Relaxed structures: C2/m BiSe2(100) on I-42d CuInSe2(110)

2 cells of BiSe2(100) on 2 of CuInSe2(110), with [010] along [1-10]; the film is strained by −1.7% and −4.3% in the plane and +2.2% along its normal. The learned potential PET-MAD placed the film on the substrate, for up to three pairs of terminations. DFT then relaxed up to 6 Å on each side of the interface, with the rest of the substrate held and the rest of the film rigid, and the same atoms of each slab alone.

The strained slab of C2/m BiSe2(100) alone (32 Bi and 64 Se atoms), relaxed in r2SCAN+rVV10:
96
Lattice="4.7131 6.689 0 -9.4933 6.689 0 0 0 40.32" pbc="T T F"
Se -3.197 7.142 6.853
Se -0.843 10.488 6.854
Bi -2.656 1.877 7.001
Bi -0.299 5.225 7.002
Se -0.008 2.519 7.326
Se 2.35 5.861 7.326
Bi -4.945 5.824 8.652
Se -5.508 8.838 8.705
Bi -2.59 9.168 8.652
Se -3.151 12.182 8.706
Se -2.416 2.759 9.512
Se -0.059 6.107 9.513
Se -2.184 6.54 10.5
Se 0.172 9.884 10.499
Se -8.568 6.095 10.895
Se -6.212 9.44 10.894
Bi 0.462 2.232 11.425
Bi 2.818 5.577 11.425
Se -5.239 6.298 12.116
Se -2.882 9.642 12.116
Bi -3.089 4.708 12.652
Bi -0.732 8.053 12.652
Se -2.043 1.48 12.874
Se 0.314 4.825 12.874
Se -7.962 8.176 13.836
Se -5.605 11.521 13.836
Bi -6.919 4.95 14.06
Bi -4.563 8.294 14.06
Se -4.777 3.399 14.629
Se -2.421 6.744 14.629
Bi -0.922 0.703 15.266
Bi 1.435 4.048 15.266
Se -1.396 3.561 15.619
Se 0.961 6.905 15.619
Se -5.529 6.448 16.251
Se -3.173 9.792 16.251
Se -7.273 7.688 17.264
Se -4.916 11.033 17.264
Se -1.919 3.882 17.891
Se 0.438 7.227 17.891
Bi -4.748 3.395 18.242
Bi -2.392 6.739 18.242
Se -0.896 0.701 18.884
Se 1.46 4.046 18.884
Bi -8.247 5.84 19.453
Bi -5.891 9.185 19.453
Se -4.845 5.957 19.675
Se -2.488 9.301 19.675
Se -3.627 2.619 20.637
Se -1.27 5.964 20.637
Bi -0.228 2.738 20.862
Bi 2.129 6.082 20.862
Se -7.58 7.876 21.431
Se -5.223 11.22 21.431
Bi -3.724 5.18 22.067
Bi -1.367 8.524 22.067
Se -6.554 4.693 22.42
Se -4.198 8.037 22.42
Se -1.195 0.891 23.052
Se 1.162 4.235 23.052
Se -2.938 2.131 24.065
Se -0.581 5.476 24.065
Se -7.077 5.014 24.693
Se -4.721 8.359 24.693
Bi -7.55 7.872 25.044
Bi -5.194 11.216 25.044
Se -3.698 5.178 25.685
Se -1.342 8.523 25.685
Bi -1.556 3.628 26.255
Bi 0.8 6.973 26.255
Se -0.51 0.4 26.477
Se 1.846 3.745 26.477
Se -6.429 7.096 27.439
Se -4.072 10.441 27.439
Bi -5.386 3.87 27.663
Bi -3.03 7.214 27.663
Se -3.191 2.345 28.204
Se -0.835 5.69 28.204
Bi -8.963 6.35 28.957
Bi -6.607 9.695 28.957
Se 0.086 2.485 29.371
Se 2.443 5.83 29.371
Se -3.916 5.308 29.814
Se -1.56 8.652 29.814
Se -5.303 7.033 30.847
Se -2.947 10.378 30.847
Se -0.678 3.007 31.558
Se 1.679 6.351 31.558
Bi -3.629 2.557 31.681
Bi -1.273 5.902 31.681
Se -6.692 9.369 32.252
Se -4.335 12.713 32.252
Bi -6.614 5.436 32.757
Bi -4.258 8.781 32.757
Se -2.948 4.606 33.487
Se -0.591 7.95 33.487
